Relaxed structures: GaTaO4

In GaTaO4, one Ta atom in 4 was replaced by Re or Ir. All runs used one cell of 24 atoms, in which the atoms and the lattice relaxed.

GaTaO4 (P2/c), relaxed in SOGGA (VASP):
{"group": "P2/c", "cell": {"a": 4.596, "b": 5.568, "c": 4.962, "beta": 90.56}, "sites": [["Ga", "2e", 0, 0.1617, 0.25], ["O", "4g", 0.2293, 0.1135, 0.9211], ["O", "4g", 0.2716, 0.3873, 0.4189], ["Ta", "2f", 0.5, 0.3214, 0.75]]}

GaTaO4 (P2/c), relaxed in r2SCANh (our DFT code):
{"group": "P2/c", "cell": {"a": 4.584, "b": 5.558, "c": 4.953, "beta": 90.55}, "sites": [["Ga", "2e", 0, 0.1619, 0.25], ["O", "4g", 0.2288, 0.1138, 0.9208], ["O", "4g", 0.2719, 0.386, 0.4193], ["Ta", "2f", 0.5, 0.3198, 0.75]]}

Re substituting for Ta in GaTaO4 (P2/c), 1 in 4, spin-polarized, relaxed in HSE06 (our DFT code):
24
Lattice="-4.5658 0 -5.0182 4.5844 0 -4.954 -4.5751 -5.5491 -0.0321" pbc="T T T"
Ta -2.304 -3.739 -8.735
Ga 0.016 -0.912 -8.726
O -3.537 -4.921 -7.908
O -3.322 -2.11 -7.925
O -1.25 -3.401 -7.076
O -1.042 -0.694 -7.041
Ga -4.583 -4.672 -6.253
Re -2.276 -1.861 -6.249
O -3.51 -0.694 -5.457
O -3.302 -3.401 -5.421
O 1.255 -3.42 -5.372
O 1.062 -0.618 -5.386
O -5.615 -4.877 -4.608
O -1.015 -4.921 -4.589
O -5.816 -2.133 -4.64
O -1.23 -2.11 -4.572
Ta -2.248 -3.739 -3.762
Ga 0.007 -0.869 -3.74
O -3.522 -4.877 -2.935
O -3.321 -2.133 -2.903
O -1.241 -3.42 -2.107
O -1.048 -0.618 -2.094
Ga -4.553 -4.672 -1.291
Ta -2.285 -1.78 -1.263

Re substituting for Ta in GaTaO4 (P2/c), 1 in 4, spin-polarized, relaxed in PBEsol (our DFT code):
24
Lattice="-4.5664 0 -5.0148 4.5878 0 -4.9531 -4.5771 -5.5629 -0.0308" pbc="T T T"
Ta -2.297 -3.741 -8.724
Ga 0.019 -0.912 -8.722
O -3.535 -4.933 -7.904
O -3.333 -2.116 -7.906
O -1.225 -3.409 -7.073
O -1.044 -0.694 -7.038
Ga -4.592 -4.687 -6.254
Re -2.275 -1.881 -6.245
O -3.507 -0.694 -5.453
O -3.326 -3.409 -5.418
O 1.255 -3.421 -5.367
O 1.064 -0.618 -5.385
O -5.624 -4.896 -4.605
O -1.016 -4.933 -4.587
O -5.817 -2.14 -4.629
O -1.217 -2.116 -4.585
Ta -2.253 -3.741 -3.767
Ga 0.008 -0.861 -3.738
O -3.514 -4.896 -2.933
O -3.321 -2.14 -2.909
O -1.239 -3.421 -2.109
O -1.048 -0.618 -2.091
Ga -4.546 -4.687 -1.283
Ta -2.286 -1.792 -1.261

Re substituting for Ta in GaTaO4 (P2/c), 1 in 4, spin-polarized, relaxed in r2SCAN (our DFT code):
24
Lattice="-4.5587 0 -5.016 4.5882 0 -4.9618 -4.5734 -5.5568 -0.0271" pbc="T T T"
Ta -2.292 -3.746 -8.738
Ga 0.026 -0.912 -8.731
O -3.525 -4.93 -7.907
O -3.322 -2.113 -7.926
O -1.228 -3.408 -7.08
O -1.032 -0.686 -7.048
Ga -4.577 -4.681 -6.253
Re -2.268 -1.866 -6.25
O -3.504 -0.686 -5.452
O -3.309 -3.408 -5.419
O 1.255 -3.424 -5.378
O 1.068 -0.616 -5.388
O -5.61 -4.891 -4.607
O -1.011 -4.93 -4.593
O -5.804 -2.135 -4.632
O -1.215 -2.113 -4.574
Ta -2.244 -3.746 -3.761
Ga 0.011 -0.865 -3.742
O -3.514 -4.891 -2.93
O -3.321 -2.135 -2.905
O -1.233 -3.424 -2.105
O -1.045 -0.616 -2.095
Ga -4.548 -4.681 -1.284
Ta -2.283 -1.781 -1.261

Re substituting for Ta in GaTaO4 (P2/c), 1 in 4, spin-polarized, relaxed in SOGGA (VASP):
24
Lattice="-4.5631 0 -5.0106 4.5889 0 -4.953 -4.576 -5.5588 -0.0288" pbc="T T T"
Ta -2.294 -3.737 -8.719
Ga 0.023 -0.912 -8.718
O -3.53 -4.93 -7.896
O -3.334 -2.117 -7.908
O -1.215 -3.409 -7.07
O -1.036 -0.687 -7.04
Ga -4.59 -4.684 -6.25
Re -2.272 -1.882 -6.242
O -3.329 -3.409 -5.413
O 1.256 -3.417 -5.368
O -3.508 -0.687 -5.443
O 1.065 -0.616 -5.381
O -5.622 -4.895 -4.604
O -1.014 -4.93 -4.587
O -5.813 -2.139 -4.621
O -1.21 -2.117 -4.575
Ta -2.25 -3.737 -3.765
Ga 0.01 -0.857 -3.736
O -3.511 -4.895 -2.927
O -3.32 -2.139 -2.909
O -1.237 -3.417 -2.104
O -1.046 -0.616 -2.092
Ga -4.543 -4.684 -1.28
Ta -2.285 -1.791 -1.26

Re substituting for Ta in GaTaO4 (P2/c), 1 in 4, spin-polarized, relaxed in r2SCAN+rVV10 (our DFT code):
24
Lattice="-4.5427 0 -5.0028 4.5785 0 -4.9545 -4.5606 -5.5422 -0.0241" pbc="T T T"
Ta -2.28 -3.738 -8.719
Ga 0.031 -0.91 -8.713
O -3.509 -4.922 -7.885
O -3.311 -2.11 -7.908
O -1.216 -3.396 -7.064
O -1.026 -0.679 -7.035
Ga -4.56 -4.667 -6.238
Re -2.258 -1.86 -6.235
O -3.3 -3.396 -5.407
O 1.251 -3.411 -5.369
O -3.49 -0.679 -5.436
O 1.07 -0.61 -5.374
O -5.594 -4.883 -4.597
O -1.007 -4.922 -4.585
O -5.78 -2.134 -4.618
O -1.205 -2.11 -4.562
Ta -2.236 -3.738 -3.752
Ga 0.013 -0.863 -3.734
O -3.501 -4.883 -2.919
O -3.314 -2.134 -2.898
O -1.224 -3.411 -2.099
O -1.043 -0.61 -2.094
Ga -4.534 -4.667 -1.278
Ta -2.276 -1.774 -1.257

Re substituting for Ta in GaTaO4 (P2/c), 1 in 4, spin-polarized, relaxed in r2SCANh (our DFT code):
24
Lattice="-4.5462 0 -5.0042 4.5774 0 -4.9517 -4.5618 -5.5378 -0.0263" pbc="T T T"
Ta -2.286 -3.735 -8.72
Ga 0.027 -0.909 -8.711
O -3.516 -4.915 -7.888
O -3.309 -2.106 -7.912
O -1.229 -3.395 -7.062
O -1.029 -0.684 -7.032
Ga -4.562 -4.663 -6.237
Re -2.261 -1.855 -6.236
O -3.294 -3.395 -5.409
O 1.252 -3.413 -5.368
O -3.494 -0.684 -5.439
O 1.066 -0.613 -5.375
O -5.593 -4.873 -4.597
O -1.007 -4.915 -4.583
O -5.787 -2.129 -4.622
O -1.214 -2.106 -4.559
Ta -2.237 -3.735 -3.751
Ga 0.012 -0.864 -3.733
O -3.507 -4.873 -2.923
O -3.313 -2.129 -2.897
O -1.229 -3.413 -2.099
O -1.042 -0.613 -2.092
Ga -4.539 -4.663 -1.282
Ta -2.277 -1.772 -1.258

Ir substituting for Ta in GaTaO4 (P2/c), 1 in 4, spin-polarized, relaxed in HSE06 (our DFT code):
24
Lattice="-4.5467 0 -5.0087 4.5778 0 -4.9561 -4.5622 -5.5483 -0.0263" pbc="T T T"
Ta -2.289 -3.751 -8.725
Ga 0.027 -0.932 -8.719
O -3.522 -4.918 -7.885
O -3.295 -2.102 -7.913
O -1.212 -3.391 -7.076
O -1.064 -0.673 -7.073
Ga -4.592 -4.69 -6.256
Ir -2.262 -1.913 -6.241
O -3.311 -3.391 -5.406
O 1.256 -3.405 -5.363
O -3.459 -0.673 -5.409
O 1.059 -0.611 -5.385
O -5.592 -4.875 -4.597
O -1.002 -4.918 -4.597
O -5.799 -2.138 -4.628
O -1.229 -2.102 -4.57
Ta -2.235 -3.751 -3.757
Ga 0.012 -0.855 -3.737
O -3.509 -4.875 -2.929
O -3.302 -2.138 -2.898
O -1.233 -3.405 -2.11
O -1.036 -0.611 -2.089
Ga -4.509 -4.69 -1.27
Ta -2.277 -1.771 -1.259

Ir substituting for Ta in GaTaO4 (P2/c), 1 in 4, spin-polarized, relaxed in PBEsol (our DFT code):
24
Lattice="-4.5434 0 -5.0051 4.5803 0 -4.9579 -4.5619 -5.5647 -0.0236" pbc="T T T"
Ta -2.281 -3.757 -8.718
Ga 0.032 -0.932 -8.718
O -3.514 -4.937 -7.881
O -3.303 -2.125 -7.909
O -1.188 -3.401 -7.078
O -1.067 -0.655 -7.07
Ga -4.593 -4.701 -6.254
Ir -2.258 -1.924 -6.239
O -3.327 -3.401 -5.399
O 1.256 -3.406 -5.362
O -3.449 -0.655 -5.407
O 1.061 -0.612 -5.385
O -5.595 -4.898 -4.593
O -1.002 -4.937 -4.596
O -5.791 -2.148 -4.621
O -1.213 -2.125 -4.569
Ta -2.235 -3.757 -3.76
Ga 0.014 -0.857 -3.736
O -3.501 -4.898 -2.927
O -3.305 -2.148 -2.898
O -1.228 -3.406 -2.11
O -1.033 -0.612 -2.087
Ga -4.503 -4.701 -1.266
Ta -2.276 -1.782 -1.257

Ir substituting for Ta in GaTaO4 (P2/c), 1 in 4, spin-polarized, relaxed in r2SCAN (our DFT code):
24
Lattice="-4.5402 0 -5.0089 4.5828 0 -4.9668 -4.5615 -5.5543 -0.021" pbc="T T T"
Ta -2.28 -3.758 -8.733
Ga 0.037 -0.93 -8.729
O -3.51 -4.927 -7.886
O -3.296 -2.109 -7.928
O -1.192 -3.4 -7.085
O -1.054 -0.662 -7.087
Ga -4.584 -4.694 -6.256
Ir -2.254 -1.914 -6.245
O -3.317 -3.4 -5.406
O 1.257 -3.408 -5.374
O -3.454 -0.662 -5.404
O 1.065 -0.609 -5.392
O -5.589 -4.887 -4.599
O -0.998 -4.927 -4.605
O -5.787 -2.14 -4.624
O -1.212 -2.109 -4.563
Ta -2.228 -3.758 -3.758
Ga 0.016 -0.852 -3.741
O -3.502 -4.887 -2.925
O -3.304 -2.14 -2.9
O -1.225 -3.408 -2.108
O -1.033 -0.609 -2.09
Ga -4.507 -4.694 -1.267
Ta -2.275 -1.771 -1.257

Ir substituting for Ta in GaTaO4 (P2/c), 1 in 4, spin-polarized, relaxed in SOGGA (VASP):
24
Lattice="-4.5392 0 -5.0002 4.5803 0 -4.9568 -4.5598 -5.5592 -0.0217" pbc="T T T"
Ta -2.277 -3.753 -8.71
Ga 0.036 -0.932 -8.712
O -3.51 -4.936 -7.872
O -3.301 -2.125 -7.907
O -1.181 -3.399 -7.073
O -1.063 -0.65 -7.069
Ga -4.589 -4.695 -6.247
Ir -2.254 -1.923 -6.234
O -3.327 -3.399 -5.395
O 1.256 -3.4 -5.362
O -3.445 -0.65 -5.399
O 1.062 -0.609 -5.38
O -5.59 -4.895 -4.59
O -0.999 -4.936 -4.596
O -5.784 -2.148 -4.613
O -1.207 -2.125 -4.561
Ta -2.232 -3.753 -3.758
Ga 0.015 -0.855 -3.734
O -3.498 -4.895 -2.921
O -3.305 -2.148 -2.898
O -1.225 -3.4 -2.105
O -1.031 -0.609 -2.088
Ga -4.5 -4.695 -1.264
Ta -2.275 -1.781 -1.255

Ir substituting for Ta in GaTaO4 (P2/c), 1 in 4, spin-polarized, relaxed in r2SCAN+rVV10 (our DFT code):
24
Lattice="-4.5246 0 -4.9948 4.5742 0 -4.9594 -4.5494 -5.5385 -0.0177" pbc="T T T"
Ta -2.268 -3.75 -8.712
Ga 0.043 -0.928 -8.71
O -3.495 -4.918 -7.863
O -3.285 -2.104 -7.909
O -1.179 -3.388 -7.068
O -1.049 -0.656 -7.073
Ga -4.568 -4.679 -6.239
Ir -2.244 -1.907 -6.23
O -3.309 -3.388 -5.392
O 1.253 -3.394 -5.364
O -3.439 -0.656 -5.387
O 1.067 -0.602 -5.378
O -5.573 -4.878 -4.588
O -0.992 -4.918 -4.597
O -5.765 -2.138 -4.609
O -1.202 -2.104 -4.551
Ta -2.22 -3.75 -3.749
Ga 0.019 -0.85 -3.733
O -3.489 -4.878 -2.913
O -3.297 -2.138 -2.892
O -1.215 -3.394 -2.102
O -1.03 -0.602 -2.088
Ga -4.493 -4.679 -1.262
Ta -2.268 -1.763 -1.253

Ir substituting for Ta in GaTaO4 (P2/c), 1 in 4, spin-polarized, relaxed in r2SCANh (our DFT code):
24
Lattice="-4.5283 0 -4.9943 4.5729 0 -4.9543 -4.5506 -5.5354 -0.02" pbc="T T T"
Ta -2.272 -3.747 -8.71
Ga 0.039 -0.928 -8.705
O -3.501 -4.911 -7.864
O -3.284 -2.099 -7.903
O -1.192 -3.386 -7.063
O -1.051 -0.663 -7.066
Ga -4.57 -4.677 -6.238
Ir -2.247 -1.904 -6.228
O -3.303 -3.386 -5.393
O 1.255 -3.396 -5.36
O -3.444 -0.663 -5.39
O 1.063 -0.606 -5.375
O -5.573 -4.87 -4.586
O -0.993 -4.911 -4.592
O -5.773 -2.133 -4.61
O -1.211 -2.099 -4.553
Ta -2.223 -3.747 -3.746
Ga 0.017 -0.851 -3.731
O -3.495 -4.87 -2.915
O -3.295 -2.133 -2.891
O -1.221 -3.396 -2.101
O -1.03 -0.606 -2.086
Ga -4.498 -4.677 -1.263
Ta -2.27 -1.762 -1.254
